Relaxed crystal structures

CsLi2Sb (Fm-3m), relaxed in HSE06:
{"group": "Fm-3m", "cell": {"a": 7.655}, "sites": [["Cs", "4a", 0, 0, 0], ["Li", "8c", 0.25, 0.25, 0.25], ["Sb", "4b", 0.5, 0.5, 0.5]]}

Cs3Sb (Fm-3m), relaxed in HSE06:
{"group": "Fm-3m", "cell": {"a": 9.254}, "sites": [["Cs", "4a", 0, 0, 0], ["Cs", "8c", 0.25, 0.25, 0.25], ["Sb", "4b", 0.5, 0.5, 0.5]]}

Cs2TlSb (Fm-3m), relaxed in HSE06:
{"group": "Fm-3m", "cell": {"a": 9.008}, "sites": [["Tl", "4a", 0, 0, 0], ["Cs", "8c", 0.25, 0.25, 0.25], ["Sb", "4b", 0.5, 0.5, 0.5]]}

Li2AgSb (Fm-3m), relaxed in HSE06:
{"group": "Fm-3m", "cell": {"a": 6.551}, "sites": [["Ag", "4a", 0, 0, 0], ["Li", "8c", 0.25, 0.25, 0.25], ["Sb", "4b", 0.5, 0.5, 0.5]]}
